Relaxed structures from a DFT study of Mo(CH3C(CH2)(CH3)N) adsorbed on Si-terminated Mo3Si(110)

They can include metastable forms and reference structures, such as a clean host or a free molecule. Learned potentials proposed many of the starting structures, and made any amorphous part.

A slab (C4H8Mo49NSi24), relaxed in rev-vdW-DF2 with the first 32 atoms held:
86
Lattice="11.9807 0 0 -3.9936 11.2955 0 0 0 25" pbc="T T F"
Si 5.99 0 6
Si 9.984 1.412 6
Si 1.997 2.824 6
Si 5.99 4.236 6
Si -1.997 5.648 6
Si 1.997 7.06 6
Si 5.99 8.472 6
Si -1.997 9.884 6
Mo 0.499 0.706 6.865
Mo 3.494 0.706 6.865
Mo -0.499 3.53 6.865
Mo 8.486 3.53 6.865
Mo 4.493 6.354 6.865
Mo 7.488 6.354 6.865
Mo 0.499 9.178 6.865
Mo 3.494 9.178 6.865
Mo 7.987 0.706 7.729
Mo 5.99 2.118 7.729
Mo 3.994 3.53 7.729
Mo 1.997 4.942 7.729
Mo 0 6.354 7.729
Mo -1.997 7.766 7.729
Mo 7.987 9.178 7.729
Mo 5.99 10.589 7.729
Mo 1.498 2.118 8.594
Mo 10.483 2.118 8.594
Mo 6.489 4.942 8.594
Mo 9.485 4.942 8.594
Mo 2.496 7.766 8.594
Mo 5.491 7.766 8.594
Mo -1.498 10.589 8.594
Mo 1.498 10.589 8.594
Si -0.003 0.009 9.446
Si 3.99 1.415 9.445
Si 7.993 2.834 9.434
Si -0.015 4.223 9.448
Si 3.986 5.652 9.419
Si 7.979 7.047 9.425
Si 0.01 8.462 9.425
Si 3.984 9.869 9.435
Mo 9.421 0.626 10.31
Mo 6.553 0.786 10.316
Mo 2.551 3.61 10.328
Mo 1.425 6.268 10.319
Mo -2.513 9.14 10.281
Mo 5.429 3.462 10.364
Mo -1.462 6.428 10.355
Mo 6.545 9.222 10.356
Mo 7.971 4.895 11.144
Mo 5.961 6.334 11.094
Mo 3.968 7.747 11.141
Mo 1.992 9.185 11.148
Mo 0.007 10.613 11.149
Mo 2.005 0.705 11.188
Mo 0.005 2.115 11.164
Mo 9.967 3.506 11.182
Mo 8.388 7.621 12.001
Mo 4.436 2.025 12.111
Mo 7.532 2.16 12.104
Mo 0.423 4.87 12.109
Mo 3.529 5.006 12.127
Mo -0.364 7.913 12.054
Mo 4.464 10.496 12.095
Mo 7.553 10.649 12.072
Si 6.048 0.051 12.69
Si 9.945 1.309 12.695
Si 2.036 2.904 12.704
Si 1.953 6.985 12.7
Si -2.065 9.774 12.748
Si 5.941 4.146 12.791
Si -1.953 5.675 12.765
Si 5.974 8.466 12.798
Mo 6.984 6.291 13.576
N 9.04 6.733 13.874
H -0.395 8.173 14.101
C -1.405 8.692 14.277
C -2.338 7.622 14.925
H 7.938 8.989 15.049
H -1.085 9.435 15.031
H -0.702 6.24 15.361
C 8.519 8.32 15.699
C -1.522 6.749 15.891
H 7.839 7.571 16.144
H 9.813 5.98 16.342
H -3.046 8.916 16.526
H -1.089 7.359 16.698

A slab (C4H8Mo49NSi24), relaxed in rev-vdW-DF2 with the first 32 atoms held:
86
Lattice="11.9807 0 0 -3.9936 11.2955 0 0 0 25" pbc="T T F"
Si 5.99 0 6
Si 9.984 1.412 6
Si 1.997 2.824 6
Si 5.99 4.236 6
Si -1.997 5.648 6
Si 1.997 7.06 6
Si 5.99 8.472 6
Si -1.997 9.884 6
Mo 0.499 0.706 6.865
Mo 3.494 0.706 6.865
Mo -0.499 3.53 6.865
Mo 8.486 3.53 6.865
Mo 4.493 6.354 6.865
Mo 7.488 6.354 6.865
Mo 0.499 9.178 6.865
Mo 3.494 9.178 6.865
Mo 7.987 0.706 7.729
Mo 5.99 2.118 7.729
Mo 3.994 3.53 7.729
Mo 1.997 4.942 7.729
Mo 0 6.354 7.729
Mo -1.997 7.766 7.729
Mo 7.987 9.178 7.729
Mo 5.99 10.589 7.729
Mo 1.498 2.118 8.594
Mo 10.483 2.118 8.594
Mo 6.489 4.942 8.594
Mo 9.485 4.942 8.594
Mo 2.496 7.766 8.594
Mo 5.491 7.766 8.594
Mo -1.498 10.589 8.594
Mo 1.498 10.589 8.594
Si 4.001 1.404 9.444
Si 7.992 2.84 9.436
Si -0.011 4.238 9.429
Si 8 7.057 9.412
Si 0.019 8.483 9.448
Si 3.985 9.871 9.436
Si 7.987 11.293 9.438
Si 3.996 5.651 9.454
Mo 9.415 0.629 10.316
Mo 6.546 0.794 10.313
Mo 2.535 3.576 10.274
Mo -1.434 6.45 10.312
Mo -2.545 9.091 10.32
Mo 5.427 3.497 10.373
Mo 1.474 6.272 10.372
Mo 6.549 9.248 10.357
Mo -0.016 2.094 11.144
Mo 8.008 4.954 11.15
Mo 6.037 6.369 11.059
Mo 4.022 7.783 11.136
Mo 1.99 0.691 11.158
Mo 9.981 3.524 11.152
Mo 2.017 9.194 11.174
Mo -0.002 10.581 11.163
Mo 0.41 4.814 12.031
Mo 4.407 2.058 12.076
Mo 7.512 2.211 12.097
Mo 3.554 5.076 12.122
Mo 8.448 7.696 12.1
Mo -0.448 7.81 12.129
Mo 4.444 10.548 12.096
Mo 7.548 10.682 12.098
Si 6.026 0.091 12.69
Si 9.919 1.355 12.69
Si 2.029 2.899 12.676
Si -1.948 5.713 12.694
Si -2.037 9.81 12.699
Si 5.967 4.258 12.819
Si 1.938 7.081 12.789
Si 6.034 8.561 12.779
Mo 5.067 6.447 13.683
N 3.049 6.332 13.961
H 3.056 3.943 15.36
H 1.412 4.63 15.466
C 3.007 6.114 15.454
C 2.451 4.743 15.815
C 4.511 6.255 15.775
H 1.112 7.151 15.753
H 2.549 8.215 15.795
C 2.163 7.224 16.081
H 4.945 5.404 16.317
H 4.747 7.196 16.301
H 2.471 4.614 16.908
H 2.19 7.142 17.178

A slab (C4H8Mo49NSi24), relaxed in rev-vdW-DF2 with the first 32 atoms held:
86
Lattice="11.9807 0 0 -3.9936 11.2955 0 0 0 25" pbc="T T F"
Si 5.99 0 6
Si 9.984 1.412 6
Si 1.997 2.824 6
Si 5.99 4.236 6
Si -1.997 5.648 6
Si 1.997 7.06 6
Si 5.99 8.472 6
Si -1.997 9.884 6
Mo 0.499 0.706 6.865
Mo 3.494 0.706 6.865
Mo -0.499 3.53 6.865
Mo 8.486 3.53 6.865
Mo 4.493 6.354 6.865
Mo 7.488 6.354 6.865
Mo 0.499 9.178 6.865
Mo 3.494 9.178 6.865
Mo 7.987 0.706 7.729
Mo 5.99 2.118 7.729
Mo 3.994 3.53 7.729
Mo 1.997 4.942 7.729
Mo 0 6.354 7.729
Mo -1.997 7.766 7.729
Mo 7.987 9.178 7.729
Mo 5.99 10.589 7.729
Mo 1.498 2.118 8.594
Mo 10.483 2.118 8.594
Mo 6.489 4.942 8.594
Mo 9.485 4.942 8.594
Mo 2.496 7.766 8.594
Mo 5.491 7.766 8.594
Mo -1.498 10.589 8.594
Mo 1.498 10.589 8.594
Si 0 0.006 9.42
Si 7.986 2.822 9.442
Si -0.001 4.218 9.437
Si 3.992 5.652 9.438
Si 7.986 7.055 9.441
Si 0.003 8.498 9.444
Si 3.983 9.873 9.436
Si 3.997 1.411 9.461
Mo 9.436 0.616 10.3
Mo 5.437 3.461 10.297
Mo 1.433 6.278 10.302
Mo -1.44 6.436 10.312
Mo 6.559 9.255 10.312
Mo 6.508 0.787 10.358
Mo 2.57 3.572 10.357
Mo -2.548 9.119 10.356
Mo 1.979 0.72 11.079
Mo 9.979 3.534 11.15
Mo 1.982 9.172 11.144
Mo -0.029 2.104 11.15
Mo 7.982 4.943 11.156
Mo 5.987 6.349 11.159
Mo 3.998 7.772 11.15
Mo -0.004 10.595 11.194
Mo 7.547 2.198 12.049
Mo 0.442 4.909 12.086
Mo 3.564 5.03 12.069
Mo 8.419 7.666 12.088
Mo -0.464 7.817 12.102
Mo 4.478 10.522 12.058
Mo 7.544 10.66 12.107
Mo 4.405 1.921 12.265
Si 9.939 1.342 12.694
Si 5.916 4.127 12.691
Si -1.96 5.709 12.686
Si 1.952 7.004 12.678
Si 6.042 8.535 12.684
Si 1.93 2.961 12.761
Si -2.071 9.747 12.809
Si 2.124 11.245 12.835
Mo 2.458 0.76 13.67
N 4.184 1.273 14.208
C 1.833 10.894 14.709
H 1.26 9.953 14.752
H 6.655 2.169 15.075
H 2.786 10.742 15.241
C 5.011 0.76 15.311
C 5.927 1.865 15.843
H -0.633 10.807 16.012
H 5.344 2.752 16.132
C 4.06 0.269 16.415
H 6.481 1.501 16.721
H 3.484 1.108 16.835
H 0.624 11.083 17.232

A slab (C4H8Mo49NSi24), relaxed in rev-vdW-DF2 with the first 32 atoms held:
86
Lattice="11.9807 0 0 -3.9936 11.2955 0 0 0 25" pbc="T T F"
Si 5.99 0 6
Si 9.984 1.412 6
Si 1.997 2.824 6
Si 5.99 4.236 6
Si -1.997 5.648 6
Si 1.997 7.06 6
Si 5.99 8.472 6
Si -1.997 9.884 6
Mo 0.499 0.706 6.865
Mo 3.494 0.706 6.865
Mo -0.499 3.53 6.865
Mo 8.486 3.53 6.865
Mo 4.493 6.354 6.865
Mo 7.488 6.354 6.865
Mo 0.499 9.178 6.865
Mo 3.494 9.178 6.865
Mo 7.987 0.706 7.729
Mo 5.99 2.118 7.729
Mo 3.994 3.53 7.729
Mo 1.997 4.942 7.729
Mo 0 6.354 7.729
Mo -1.997 7.766 7.729
Mo 7.987 9.178 7.729
Mo 5.99 10.589 7.729
Mo 1.498 2.118 8.594
Mo 10.483 2.118 8.594
Mo 6.489 4.942 8.594
Mo 9.485 4.942 8.594
Mo 2.496 7.766 8.594
Mo 5.491 7.766 8.594
Mo -1.498 10.589 8.594
Mo 1.498 10.589 8.594
Si 11.97 0.005 9.427
Si 3.99 1.414 9.438
Si 8.001 2.82 9.424
Si -0.017 4.216 9.444
Si 3.998 5.654 9.428
Si 7.971 7.051 9.446
Si 0.006 8.466 9.44
Si 3.995 9.858 9.444
Mo 9.445 0.599 10.318
Mo 6.554 0.787 10.316
Mo 2.543 3.613 10.316
Mo 1.435 6.266 10.308
Mo -2.545 9.147 10.26
Mo 5.447 3.452 10.357
Mo -1.48 6.428 10.362
Mo 6.579 9.254 10.399
Mo 9.972 3.504 11.149
Mo 7.979 4.914 11.112
Mo 5.957 6.319 11.127
Mo 0.012 10.602 11.136
Mo 1.993 0.71 11.16
Mo -0.011 2.09 11.177
Mo 3.958 7.73 11.157
Mo 1.989 9.175 11.155
Mo 4.414 2.026 12.095
Mo 7.526 2.166 12.121
Mo 0.418 4.884 12.098
Mo 3.51 4.995 12.101
Mo 8.395 7.68 12.07
Mo -0.464 7.843 12.075
Mo 4.431 10.505 12.088
Mo 7.622 10.725 12.258
Si -1.996 9.804 12.646
Si 6.03 0.061 12.689
Si 9.909 1.351 12.694
Si 2.02 2.895 12.69
Si 1.919 6.982 12.693
Si 5.911 8.463 12.712
Si 5.9 4.149 12.787
Si 9.977 5.656 12.816
Mo 7.562 5.838 13.578
N 7.135 7.864 13.876
C 7.519 10.26 14.5
H -3.563 10.751 14.913
H 6.655 10.821 14.88
C 7.431 8.797 15.023
H -2.388 8.45 15.053
H 5.312 8.952 15.523
C 8.72 8.345 15.714
H 8.647 7.282 16.013
C 6.259 8.663 16.009
H 6.161 7.624 16.364
H -3.085 8.938 16.623
H 6.411 9.319 16.879

A slab (C4H8Mo49NSi24), relaxed in rev-vdW-DF2 with the first 32 atoms held:
86
Lattice="11.9807 0 0 -3.9936 11.2955 0 0 0 25" pbc="T T F"
Si 5.99 0 6
Si 9.984 1.412 6
Si 1.997 2.824 6
Si 5.99 4.236 6
Si -1.997 5.648 6
Si 1.997 7.06 6
Si 5.99 8.472 6
Si -1.997 9.884 6
Mo 0.499 0.706 6.865
Mo 3.494 0.706 6.865
Mo -0.499 3.53 6.865
Mo 8.486 3.53 6.865
Mo 4.493 6.354 6.865
Mo 7.488 6.354 6.865
Mo 0.499 9.178 6.865
Mo 3.494 9.178 6.865
Mo 7.987 0.706 7.729
Mo 5.99 2.118 7.729
Mo 3.994 3.53 7.729
Mo 1.997 4.942 7.729
Mo 0 6.354 7.729
Mo -1.997 7.766 7.729
Mo 7.987 9.178 7.729
Mo 5.99 10.589 7.729
Mo 1.498 2.118 8.594
Mo 10.483 2.118 8.594
Mo 6.489 4.942 8.594
Mo 9.485 4.942 8.594
Mo 2.496 7.766 8.594
Mo 5.491 7.766 8.594
Mo -1.498 10.589 8.594
Mo 1.498 10.589 8.594
Si 11.978 -0.001 9.443
Si 4 1.401 9.44
Si 7.994 2.845 9.44
Si 3.994 5.662 9.438
Si 7.997 7.055 9.414
Si 0.012 8.485 9.435
Si 3.989 9.871 9.434
Si -0.002 4.245 9.451
Mo 9.416 0.631 10.318
Mo 6.548 0.792 10.309
Mo 2.534 3.575 10.267
Mo -1.439 6.446 10.305
Mo -2.555 9.092 10.324
Mo 5.432 3.482 10.365
Mo 1.483 6.291 10.39
Mo 6.54 9.249 10.358
Mo 6.021 6.367 11.051
Mo 2.013 9.189 11.14
Mo 1.99 0.696 11.156
Mo -0.009 2.104 11.159
Mo 9.985 3.531 11.161
Mo 8.002 4.961 11.163
Mo 4.012 7.794 11.152
Mo 0 10.584 11.156
Mo 4.428 2.05 12.068
Mo 7.505 2.2 12.102
Mo 0.467 4.851 12.062
Mo 3.577 5.018 12.074
Mo 8.43 7.683 12.111
Mo -0.451 7.832 12.058
Mo 4.441 10.545 12.097
Mo 7.535 10.666 12.104
Si 6.029 0.068 12.684
Si 9.919 1.356 12.691
Si 2.054 2.89 12.684
Si -1.923 5.719 12.692
Si -2.043 9.808 12.688
Si 5.967 4.212 12.834
Si 6.032 8.55 12.789
Si 2.052 7.049 12.879
Mo 4.952 6.448 13.7
C 1.825 7.698 14.688
H 2.183 8.741 14.658
H 0.755 7.721 14.968
N 3.933 6.648 15.126
H 1.825 4.962 15.191
C 2.646 6.908 15.736
C 1.974 5.574 16.093
H 0.995 5.756 16.562
H 3.389 8.69 16.746
H 2.604 5.008 16.794
C 2.861 7.76 16.998
H 1.891 8.014 17.452
H 3.459 7.205 17.735
